Relaxed structures from a DFT study of these cases:
- an O vacancy with added H near the interface of amorphous Al2O3 on amorphous In3GaZn2O8
- an O vacancy near the interface of amorphous Al2O3 on amorphous In3GaZn2O8

They can include metastable forms and reference structures, such as a clean host or a free molecule. Learned potentials proposed many of the starting structures, and made any amorphous part.

A periodic cell (Al52Ga10HIn30O157Zn20, charge +3), relaxed in r2SCAN:
270
Lattice="11 0 0 0 11 0 0 0 26.1985" pbc="T T T"
O 0.39 10.144 0.193
In 8.355 3.556 0.327
O 7.531 9.421 0.316
In 2.559 3.769 0.537
Zn 3.586 0.414 0.745
O 5.608 7.116 0.676
Zn 6.86 0.176 0.792
O 6.011 3.2 1.139
Ga 5.772 5.229 1.071
O 9.27 5.254 1.099
In 3.53 7.458 1.122
In 9.404 9.126 1.133
O 1.38 7.809 1.209
In 0.166 6.075 1.344
Zn 0.04 2.551 1.514
O 3.876 5.196 1.483
O 3.339 9.721 1.699
O 9.19 2.311 1.766
Zn 1.408 9.818 1.889
O 3.377 2.043 1.975
O 1.082 4.071 2.171
O 5.848 0.084 2.513
O 0.875 0.914 2.455
O 8.914 10.537 2.61
O 9.448 7.62 2.653
In 5.45 2.137 2.752
O 6.584 5.543 2.789
Zn 8.526 5.811 2.82
O 4.113 7.343 3.21
Ga 10.417 0.209 3.387
Zn 3.996 4.931 3.413
Ga 2.317 1.62 3.46
In 4.371 9.569 3.495
Zn 8.879 2.713 3.603
O 0.749 6.571 3.582
O 0.453 9.607 3.712
O 7.201 1.912 4.023
O 9.482 4.486 4.054
Ga 10.56 7.928 4.08
In 0.684 4.487 4.204
In 7.366 10.708 4.203
O 4.802 3.414 4.262
In 6.141 6.955 4.321
Zn 2.486 7.1 4.341
O 3.132 0.169 4.412
O 6.136 9.013 4.364
O 9.995 1.396 4.678
O 1.703 2.692 4.767
O 2.738 5.255 4.87
O 8.062 6.741 5.213
Zn 1.652 9.945 5.261
O 3.043 8.632 5.356
In 6.092 2.534 5.701
O 8.729 10.021 5.706
O 10.679 7.985 5.913
O 6.166 0.42 5.964
In 8.999 5.018 6.036
Zn 4.154 0.3 6.099
O 5.264 6.554 6.204
In 2.817 3.75 6.271
O 0.199 4.753 6.264
In 9.782 0.599 6.579
O 4.198 2.184 6.631
O 7.386 3.782 6.731
H 10.66 3.149 6.775
In 8.665 8.16 6.754
O 0.81 10.605 6.94
Zn 0.366 6.481 7.032
In 4.06 7.979 7.115
O 10.125 2.575 7.372
Zn 5.94 5.212 7.371
O 4.326 10.054 7.564
O 9.376 6.291 7.718
O 1.775 7.571 7.842
O 1.893 2.799 7.906
In 6.498 10.701 7.936
Zn 1.649 0.92 8.071
O 4.142 4.604 8.075
O 7.124 8.679 8.059
O 8.453 0.641 8.229
Ga 0.798 9.149 8.154
In 4.032 2.54 8.729
In 7.816 2.799 8.749
O 6.011 1.704 8.826
O 10.073 9.082 8.816
O 6.758 4.809 9.104
In 0.251 3.174 9.248
O 4.435 7.838 9.223
Zn 8.565 5.594 9.349
O 3.059 0.816 9.47
O 0.147 1.033 9.633
O 1.766 9.459 9.749
In 3.923 9.912 9.745
O 9.345 3.826 9.815
Zn 2.203 7.366 9.808
In 6.548 8.161 10.037
In 9.363 0.032 10.062
In 4.776 5.171 10.101
O 6.01 10.258 10.109
Ga 10.105 8.031 10.4
O 1.746 3.85 10.465
O 8.453 7.201 10.471
O 0.435 6.833 10.614
Zn 1.559 0.202 10.729
O 4.5 3.143 10.709
Zn 6.069 1.335 10.824
O 8.067 1.546 10.804
O 3.144 6.282 11.082
O 5.966 6.447 11.237
O 9.917 9.556 11.51
Ga 2.902 2.904 11.639
In 1.31 5.365 11.941
O 3.65 9.536 11.936
In 9.009 2.892 12.079
O 2.018 1.353 12.164
Zn 7.821 6.394 12.209
In 4.447 7.449 12.309
O 10.749 3.899 12.445
O 5.332 1.218 12.597
O 7.85 4.552 12.628
O 6.207 8.614 12.589
Zn 5.411 10.339 12.819
O 2.838 4.163 12.932
O 10.014 1.282 13.228
Ga 9.897 9.021 13.31
O 8.656 7.634 13.471
Ga 0.822 1.435 13.572
In 2.427 9.408 13.643
O 0.58 8.368 13.722
O 0.757 5.671 14.008
O 3.374 7.505 14.003
Ga 5.881 2.016 14.147
Al 10.879 4.186 14.174
O 7.729 2.386 14.284
O 5.653 3.853 14.269
Al 7.467 4.225 14.322
Zn 3.838 4.472 14.446
O 1.358 10.965 14.518
In 7.079 8.52 14.567
O 6.281 10.458 14.649
O 0.887 2.854 14.726
O 9.396 9.948 14.836
O 9.356 4.47 15.031
Al 0.677 7.093 14.962
In 9.133 1.072 15.213
O 7.232 5.726 15.355
O 3.042 9.38 15.696
O 5.236 1.586 15.882
O 4.025 5.784 15.932
O 10.144 7.258 15.865
Al 3.611 7.639 15.87
O 5.589 7.704 15.932
Al 8.923 5.963 15.971
O 1.882 6.882 16.192
Al 1.811 10.527 16.25
Al 6.103 0.069 16.279
O 2.983 3.535 16.266
Al 9.727 8.971 16.327
Al 5.739 5.881 16.425
Al 1.196 2.642 16.506
O 8.033 8.507 16.607
O 10.352 2.067 16.685
Al 2.331 5.199 16.695
O 7.784 0.424 16.765
O 2.036 1.144 16.854
Al 4.526 2.877 16.932
O 0.27 9.727 16.915
O 0.603 4.325 17.009
O 5.719 4.192 17.225
Al 9.751 3.585 17.424
O 5.464 9.868 17.395
O 8.858 5.165 17.541
Al 6.509 8.307 17.493
O 8.016 2.886 17.834
O 3.825 7.773 17.852
O 6.595 6.44 17.972
Al 7.242 4.457 18.132
O 2.569 10.266 18.201
Al 7.894 1.226 18.343
O 4.188 2.022 18.418
O 2.51 5.322 18.439
Al 4.067 9.422 18.363
Al 2.519 1.137 18.692
Al 0.81 9.631 18.659
O 1.397 2.584 18.769
Al 2.687 6.979 18.943
Al 1.094 4.384 19.105
O 6.455 0.615 19.188
O 10.171 3.51 19.219
O 1.301 8.013 19.157
O 6.811 8.588 19.247
O 10.128 9.112 19.269
O 9.307 0.891 19.366
Al 10.865 1.861 19.538
O 0.024 5.757 19.513
O 0.774 0.219 19.554
Al 7.198 6.859 19.69
Al 5.043 1.565 19.938
O 7.479 4.762 19.883
Al 10.647 7.463 19.926
Al 9.406 5.066 20.012
O 8.904 6.84 20.048
O 4.517 9.396 20.153
Al 6.37 10.024 20.312
Al 9.461 10.367 20.277
O 3.337 0.903 20.389
O 3.432 6.813 20.525
O 5.874 2.876 20.927
O 1.876 4.305 20.86
O 5.923 6.437 20.872
O 7.961 10.227 21.107
O 0.435 1.92 21.273
Al 6.103 4.686 21.294
Al 4.808 7.803 21.289
Al 0.94 0.205 21.449
O 5.545 0.398 21.418
Al 3.776 10.514 21.496
Al 2.949 5.516 21.606
O 0.136 7.467 21.641
O 2.07 9.85 21.57
O 9.745 4.709 21.73
O 10.404 10.418 21.751
O 6.152 8.804 21.984
Al 1.407 3.102 22.06
Al 6.429 1.748 22.241
O 4.365 4.611 22.201
Al 1.7 8.17 22.399
Al 0.145 5.792 22.534
O 3.626 8.281 22.598
O 8.123 2.162 22.705
Al 7.574 9.509 22.669
O 7.148 4.798 22.812
O 1.92 6.334 22.766
Al 8.707 3.894 22.906
O 2.791 2.413 22.977
O 0.694 4.087 23.265
O 3.954 10.906 23.335
Al 10.476 10.007 23.449
O 0.994 0.435 23.466
Al 4.143 3.426 23.501
O 9.009 8.875 23.504
O 5.586 2.391 23.681
O 7.04 10.969 23.669
Al 2.633 0.891 23.887
O 0.753 8.808 23.894
O 10.186 5.986 24.011
O 5.031 6.418 24.145
Al 8.338 1.208 24.236
Al 6.577 5.724 24.232
Al 4.126 7.865 24.217
Al 5.379 10.739 24.372
Al 9.324 7.391 24.492
O 9.799 0.3 24.586
O 9.283 3.582 24.568
Al 10.987 4.162 24.848
O 7.606 7.066 24.849
O 5.365 9.047 24.859
Al 0.481 0.742 25.337
O 4.039 3.417 25.289
O 2.821 8.031 25.38
O 2.315 0.817 25.582
Al 5.721 2.608 25.577
O 6.609 4.574 25.581
Al 1.04 8.462 25.65
O 7.469 1.774 25.675
O 5.197 0.752 25.841
O 0.366 2.504 25.776
Al 6.551 8.144 25.824
O 1.096 5.079 25.908
O 10.265 7.82 25.935

A periodic cell (Al52Ga10HIn30O157Zn20, charge +3), relaxed in r2SCAN:
270
Lattice="11 0 0 0 11 0 0 0 26.1985" pbc="T T T"
O 0.386 10.133 0.202
In 8.358 3.513 0.32
O 7.519 9.427 0.295
In 2.56 3.728 0.562
O 5.621 7.105 0.685
Zn 6.853 0.181 0.8
Zn 3.594 0.406 0.758
Ga 5.763 5.208 1.048
O 9.287 5.201 1.077
In 3.539 7.449 1.101
In 9.398 9.15 1.091
O 5.991 3.18 1.157
O 1.386 7.785 1.205
In 0.162 6.057 1.352
Zn 0.037 2.524 1.537
O 3.87 5.192 1.453
O 3.329 9.704 1.689
O 9.184 2.28 1.775
Zn 1.4 9.79 1.898
O 3.361 2.067 1.985
O 1.099 3.997 2.253
O 5.837 0.115 2.498
O 0.872 0.891 2.501
O 9.353 7.582 2.563
O 8.89 10.533 2.593
In 5.407 2.163 2.806
O 6.549 5.528 2.793
Zn 8.489 5.75 2.76
O 4.089 7.305 3.203
Ga 10.397 0.166 3.403
Zn 4.049 5.004 3.383
Ga 2.325 1.586 3.471
O 0.68 6.538 3.545
In 4.292 9.579 3.52
Zn 8.883 2.696 3.605
O 0.385 9.537 3.649
O 7.188 1.927 4.024
O 9.463 4.479 4.048
Ga 10.433 7.868 3.988
In 7.308 10.701 4.154
O 4.811 3.505 4.339
In 0.674 4.468 4.26
In 6.139 6.976 4.306
Zn 2.432 7.105 4.269
O 3.321 0.282 4.358
O 6.069 9.022 4.359
O 10.009 1.375 4.696
O 2.682 5.256 4.804
O 1.745 2.609 4.902
O 8.086 6.816 5.165
O 2.979 8.652 5.311
Zn 1.236 9.431 5.468
O 8.734 9.968 5.586
In 6.16 2.522 5.746
O 10.729 8.026 5.808
O 6.228 0.407 5.986
In 8.975 5.097 6.01
Zn 4.163 0.307 6.092
O 5.227 6.572 6.186
In 3.145 3.917 6.255
O 0.115 4.827 6.28
Zn 1.276 1.614 6.539
In 9.613 0.544 6.577
O 4.277 2.189 6.635
H 10.633 3.266 6.739
O 7.447 3.805 6.742
In 8.659 8.21 6.747
O 0.722 10.725 6.864
Zn 0.353 6.576 7.094
In 4.047 8.064 7.104
O 10.449 2.429 7.243
Zn 6 5.292 7.381
O 4.291 10.128 7.6
O 9.379 6.408 7.68
O 2.014 2.856 7.798
O 1.716 7.784 7.826
O 4.218 4.611 8.05
O 7.086 8.704 7.998
In 6.458 10.745 7.993
O 8.422 0.694 8.259
Ga 0.843 9.455 8.284
In 3.948 2.501 8.739
O 5.985 1.745 8.814
In 7.759 2.857 8.837
O 10.089 9.184 8.822
O 6.805 4.897 9.1
In 0.357 3.055 9.21
O 4.42 7.881 9.194
Zn 8.665 5.62 9.333
O 9.443 3.851 9.604
O 0.018 1.077 9.811
Zn 2.212 7.465 9.796
O 1.822 9.572 9.829
In 3.965 9.972 9.832
O 3.349 0.942 9.933
In 6.563 8.151 9.984
In 4.787 5.206 10.094
O 6.092 10.233 10.128
In 9.27 0.081 10.155
O 1.854 3.767 10.421
O 8.477 7.218 10.441
Ga 10.121 8.077 10.379
Zn 1.592 0.409 10.634
O 0.453 6.863 10.562
O 4.604 3.215 10.708
Zn 5.931 1.514 10.849
O 7.977 1.657 10.819
O 3.151 6.32 11.042
O 5.972 6.492 11.218
O 9.846 9.554 11.526
Ga 3.01 2.828 11.647
In 1.363 5.325 11.858
O 3.706 9.511 11.982
In 9.004 2.878 12.142
O 2.043 1.36 12.245
Zn 7.829 6.425 12.193
In 4.461 7.457 12.337
O 10.756 3.906 12.379
O 5.293 1.234 12.643
O 7.834 4.567 12.594
O 6.226 8.602 12.651
Zn 5.457 10.349 12.827
O 2.893 4.162 12.883
O 10.003 1.282 13.25
Ga 9.896 9.009 13.316
O 8.673 7.61 13.492
Ga 0.817 1.437 13.587
In 2.435 9.445 13.645
O 0.594 8.39 13.707
O 0.792 5.686 13.934
O 3.361 7.51 14.014
Al 10.893 4.218 14.108
Ga 5.881 2.032 14.173
O 7.735 2.408 14.279
O 5.655 3.869 14.279
Al 7.464 4.253 14.298
Zn 3.833 4.495 14.429
In 7.099 8.524 14.589
O 1.335 10.969 14.552
O 0.88 2.889 14.707
O 6.319 10.481 14.664
O 9.395 9.939 14.844
Al 0.705 7.09 14.92
O 9.369 4.51 14.953
In 9.121 1.065 15.225
O 7.237 5.736 15.353
O 3.04 9.387 15.708
O 10.172 7.254 15.843
O 5.245 1.594 15.904
O 4.031 5.784 15.936
Al 8.942 5.964 15.938
Al 3.609 7.641 15.871
O 5.594 7.707 15.949
O 1.879 6.867 16.182
Al 6.11 0.074 16.294
O 2.983 3.536 16.262
Al 9.746 8.957 16.326
Al 1.806 10.533 16.268
Al 5.747 5.883 16.425
Al 1.189 2.651 16.474
O 8.053 8.495 16.625
O 10.35 2.078 16.672
Al 2.34 5.198 16.703
O 7.791 0.425 16.786
O 2.02 1.157 16.871
Al 4.527 2.887 16.941
O 0.27 9.725 16.936
O 0.613 4.312 17.044
O 5.724 4.196 17.23
Al 9.759 3.576 17.449
O 5.471 9.868 17.406
O 8.867 5.153 17.505
Al 6.521 8.304 17.501
O 8.021 2.885 17.852
O 3.817 7.775 17.856
O 6.608 6.434 17.979
Al 7.254 4.463 18.126
O 2.567 10.275 18.212
Al 7.896 1.227 18.362
O 4.186 2.032 18.428
O 2.518 5.318 18.448
Al 4.064 9.424 18.362
Al 2.519 1.147 18.701
Al 0.81 9.628 18.677
O 1.399 2.579 18.826
Al 2.689 6.977 18.951
Al 1.099 4.379 19.108
O 6.455 0.612 19.2
O 10.166 3.503 19.241
O 1.306 8.011 19.174
O 6.814 8.581 19.258
O 10.131 9.102 19.29
O 9.308 0.891 19.385
O 0.024 5.751 19.518
O 0.765 0.209 19.582
Al 10.868 1.859 19.57
Al 7.205 6.852 19.696
Al 5.042 1.562 19.942
O 7.49 4.758 19.884
Al 10.651 7.455 19.939
Al 9.412 5.059 20.035
O 8.908 6.832 20.07
O 4.517 9.392 20.156
Al 6.371 10.02 20.316
Al 9.466 10.362 20.289
O 3.341 0.898 20.396
O 3.435 6.805 20.532
O 5.877 2.87 20.931
O 1.867 4.311 20.881
O 5.926 6.428 20.877
O 7.962 10.22 21.114
O 0.426 1.911 21.308
Al 6.108 4.678 21.294
Al 4.811 7.798 21.284
O 5.544 0.39 21.428
Al 0.936 0.195 21.467
Al 3.777 10.51 21.501
Al 2.955 5.511 21.618
O 2.071 9.845 21.587
O 0.145 7.447 21.655
O 9.757 4.695 21.75
O 10.401 10.409 21.77
O 6.153 8.792 21.989
Al 1.411 3.096 22.074
Al 6.426 1.741 22.244
O 4.369 4.602 22.21
Al 1.706 8.161 22.407
Al 0.163 5.775 22.551
O 3.632 8.27 22.598
O 8.122 2.142 22.709
Al 7.577 9.493 22.67
O 7.154 4.783 22.815
O 1.934 6.329 22.789
Al 8.709 3.871 22.909
O 2.794 2.398 22.985
O 0.713 4.076 23.292
O 3.95 10.894 23.344
O 0.993 0.422 23.492
Al 4.144 3.415 23.508
O 9.009 8.854 23.51
Al 10.474 9.989 23.462
O 5.588 2.382 23.687
O 7.039 10.947 23.677
Al 2.635 0.881 23.904
O 0.754 8.795 23.901
O 10.208 5.966 24.035
Al 8.331 1.182 24.237
Al 6.581 5.704 24.236
O 5.034 6.398 24.166
Al 4.128 7.846 24.213
Al 5.377 10.719 24.374
Al 9.329 7.369 24.494
O 9.791 0.278 24.601
O 9.284 3.564 24.568
Al 10.982 4.151 24.864
O 7.611 7.044 24.856
O 5.36 9.027 24.86
Al 0.477 0.731 25.345
O 4.035 3.4 25.297
O 2.821 8.018 25.373
O 2.313 0.819 25.603
Al 5.709 2.587 25.585
O 6.611 4.549 25.585
O 7.461 1.754 25.676
Al 1.042 8.444 25.652
O 5.187 0.738 25.838
O 0.347 2.485 25.799
Al 6.553 8.131 25.82
O 10.269 7.809 25.934
O 1.095 5.036 25.955

A periodic cell (Al52Ga10HIn30O157Zn20, charge +3), relaxed in r2SCAN:
270
Lattice="11 0 0 0 11 0 0 0 26.1985" pbc="T T T"
O 0.392 10.202 0.187
In 8.369 3.567 0.327
O 7.506 9.478 0.323
In 2.59 3.788 0.543
O 5.626 7.146 0.673
Zn 6.83 0.235 0.831
Zn 3.576 0.523 0.759
O 9.3 5.296 1.041
Ga 5.756 5.254 1.054
In 3.553 7.552 1.074
O 5.995 3.226 1.191
In 0.21 6.099 1.217
O 1.395 7.86 1.165
In 9.352 9.186 1.176
Zn 0.027 2.582 1.524
O 3.87 5.254 1.469
O 3.321 9.815 1.67
O 9.175 2.41 1.86
Zn 1.396 9.885 1.888
O 3.372 2.17 1.994
O 1.06 4.127 2.135
O 5.862 0.218 2.539
O 0.864 0.977 2.504
O 8.899 10.648 2.642
Zn 8.489 5.791 2.72
O 9.146 7.699 2.736
O 6.551 5.58 2.794
In 5.438 2.249 2.891
O 4.085 7.453 3.145
Ga 10.405 0.286 3.449
Zn 4.007 5.002 3.384
O 0.679 6.668 3.414
Ga 2.331 1.661 3.474
In 4.328 9.692 3.491
O 0.356 9.62 3.642
Zn 8.854 2.769 3.699
Ga 10.446 7.949 3.964
O 9.406 4.597 4.074
In 0.664 4.657 4.115
O 7.186 1.99 4.179
Zn 2.451 7.214 4.207
In 7.327 10.752 4.242
O 3.35 0.38 4.332
In 6.066 7.027 4.262
O 6.125 9.059 4.255
O 4.813 3.578 4.421
O 1.722 2.828 4.747
O 10.091 1.449 4.829
O 2.658 5.372 4.759
O 2.897 8.774 5.255
Zn 1.191 9.554 5.459
O 7.73 6.676 5.668
O 8.757 9.937 5.656
O 10.725 7.925 5.784
In 6.114 2.529 5.933
O 6.157 0.369 6.021
Zn 4.033 0.314 6.137
In 8.969 4.963 6.121
O 4.929 6.745 6.053
Zn 0.471 2.651 6.247
In 3.138 3.97 6.205
O 0.146 4.758 6.172
O 4.18 2.183 6.641
In 9.747 0.409 6.72
O 7.533 3.645 6.938
In 8.859 8.21 6.906
O 0.686 10.576 6.975
Zn 0.417 6.457 7.064
In 3.762 8.081 7.11
Zn 6.403 6.693 7.243
O 10.002 2.347 7.501
O 4.215 10.098 7.628
O 1.804 2.894 7.673
O 9.518 6.283 7.746
O 1.711 7.681 7.857
O 4.045 4.579 8.035
O 7.052 8.452 8.018
In 6.389 10.623 7.983
H 6.709 4.639 8.094
Ga 0.819 9.345 8.319
O 8.416 0.243 8.37
O 6.064 1.752 8.724
In 8.099 2.419 8.678
In 3.799 2.528 8.694
O 6.705 5.411 8.71
O 10.077 8.942 8.812
In 0.313 2.952 9.205
O 4.375 7.797 9.19
Zn 8.692 5.503 9.344
O 9.342 3.755 9.796
In 3.932 9.941 9.843
O 3.328 0.941 9.922
In 4.645 5.306 9.886
Zn 2.161 7.43 9.873
O 1.792 9.506 9.866
O 10.924 1.023 9.974
In 6.542 8.101 10.132
O 6.055 10.148 10.083
In 9.228 10.936 10.322
O 1.842 3.635 10.414
Ga 10.094 7.905 10.398
O 8.439 7.085 10.469
Zn 1.572 0.382 10.638
O 4.609 3.267 10.61
O 0.436 6.727 10.594
O 7.968 1.549 10.825
Zn 5.935 1.688 10.763
O 3.103 6.275 11.081
O 5.921 6.344 11.2
O 9.837 9.381 11.549
Ga 3.071 2.742 11.616
In 1.379 5.206 11.881
In 9.05 2.867 12.019
O 3.721 9.451 11.977
Zn 7.803 6.312 12.216
O 2.093 1.28 12.263
In 4.46 7.364 12.342
O 10.774 3.876 12.418
O 6.258 8.556 12.526
O 5.312 1.23 12.559
O 7.845 4.474 12.611
Zn 5.471 10.331 12.728
O 2.91 4.054 12.876
O 10.001 1.251 13.206
Ga 9.901 8.891 13.349
O 8.645 7.516 13.514
Ga 0.82 1.392 13.563
In 2.437 9.406 13.634
O 0.608 8.308 13.705
O 0.84 5.602 13.993
O 3.376 7.483 14.014
Ga 5.868 1.99 14.13
Al 10.895 4.16 14.151
O 7.713 2.339 14.317
O 5.653 3.824 14.272
Al 7.474 4.17 14.316
Zn 3.827 4.431 14.425
O 1.3 10.906 14.532
In 7.078 8.481 14.551
O 6.274 10.414 14.604
O 0.867 2.813 14.721
O 9.382 9.884 14.824
Al 0.716 7.031 14.939
O 9.367 4.454 14.99
In 9.136 1.03 15.198
O 7.228 5.676 15.345
O 3.038 9.358 15.697
O 10.171 7.216 15.839
O 5.22 1.543 15.864
O 4.023 5.747 15.918
Al 8.924 5.938 15.937
Al 3.611 7.613 15.868
O 5.591 7.668 15.916
Al 6.098 0.031 16.239
O 1.889 6.853 16.202
Al 1.792 10.494 16.246
O 2.976 3.498 16.258
Al 9.735 8.918 16.32
Al 5.737 5.837 16.407
Al 1.184 2.611 16.494
O 8.042 8.444 16.601
O 10.339 2.038 16.684
Al 2.339 5.165 16.688
O 7.774 0.384 16.75
O 2.016 1.112 16.855
Al 4.521 2.837 16.92
O 0.258 9.693 16.923
O 0.602 4.294 17.017
O 5.711 4.155 17.223
Al 9.743 3.557 17.422
O 5.468 9.838 17.372
O 8.852 5.136 17.513
Al 6.509 8.273 17.479
O 8.009 2.858 17.833
O 3.829 7.753 17.844
O 6.585 6.408 17.963
Al 7.238 4.431 18.121
O 2.564 10.241 18.208
Al 7.883 1.194 18.327
Al 4.069 9.405 18.346
O 4.178 1.988 18.411
O 2.513 5.298 18.432
Al 2.507 1.112 18.689
Al 0.805 9.609 18.662
O 1.39 2.563 18.774
Al 2.683 6.96 18.927
Al 1.092 4.365 19.091
O 6.446 0.593 19.19
O 10.158 3.493 19.222
O 1.296 7.99 19.155
O 6.804 8.567 19.236
O 10.127 9.097 19.282
O 9.297 0.871 19.358
Al 10.855 1.845 19.532
O 0.023 5.737 19.519
O 0.767 0.203 19.551
Al 7.193 6.837 19.674
Al 5.029 1.545 19.936
O 7.474 4.742 19.876
Al 10.642 7.445 19.921
Al 9.4 5.051 20.008
O 8.899 6.822 20.027
O 4.514 9.387 20.142
Al 6.365 10.008 20.301
Al 9.453 10.354 20.278
O 3.322 0.887 20.399
O 3.429 6.803 20.512
O 5.854 2.864 20.928
O 1.879 4.295 20.851
O 5.918 6.427 20.859
O 7.951 10.216 21.107
O 0.431 1.913 21.27
Al 6.089 4.679 21.286
Al 4.804 7.795 21.265
Al 0.936 0.201 21.433
O 5.531 0.383 21.423
Al 3.768 10.496 21.504
Al 2.941 5.513 21.596
O 0.118 7.465 21.642
O 2.055 9.844 21.58
O 9.719 4.731 21.741
O 10.396 10.429 21.752
Al 1.402 3.101 22.049
O 6.146 8.789 21.981
Al 6.413 1.738 22.24
O 4.361 4.62 22.203
Al 1.683 8.169 22.395
Al 0.133 5.799 22.535
O 3.625 8.291 22.574
O 8.107 2.165 22.704
Al 7.556 9.51 22.67
O 7.123 4.803 22.814
O 1.914 6.337 22.756
Al 8.677 3.896 22.893
O 2.784 2.431 22.984
O 0.667 4.082 23.245
Al 10.459 10.027 23.448
O 3.931 10.914 23.354
O 0.984 0.441 23.489
Al 4.147 3.434 23.5
O 8.995 8.891 23.516
O 5.582 2.387 23.688
O 7.023 10.982 23.667
Al 2.62 0.917 23.898
O 0.723 8.813 23.893
O 10.224 6.022 24.045
Al 8.311 1.213 24.237
Al 6.574 5.738 24.237
O 5.031 6.441 24.16
Al 4.138 7.897 24.192
Al 5.365 10.771 24.382
Al 9.332 7.416 24.511
O 9.775 0.315 24.58
O 9.248 3.636 24.557
Al 10.967 4.17 24.827
O 5.374 9.072 24.849
O 7.612 7.077 24.859
Al 0.451 0.783 25.328
O 4.059 3.454 25.29
O 2.828 8.104 25.345
O 2.293 0.939 25.598
Al 5.721 2.636 25.599
O 6.605 4.581 25.593
Al 1.04 8.536 25.645
O 7.471 1.798 25.692
O 5.187 0.787 25.848
O 0.252 2.52 25.786
O 1.143 5.055 25.85
Al 6.561 8.176 25.818
O 10.242 7.874 25.981
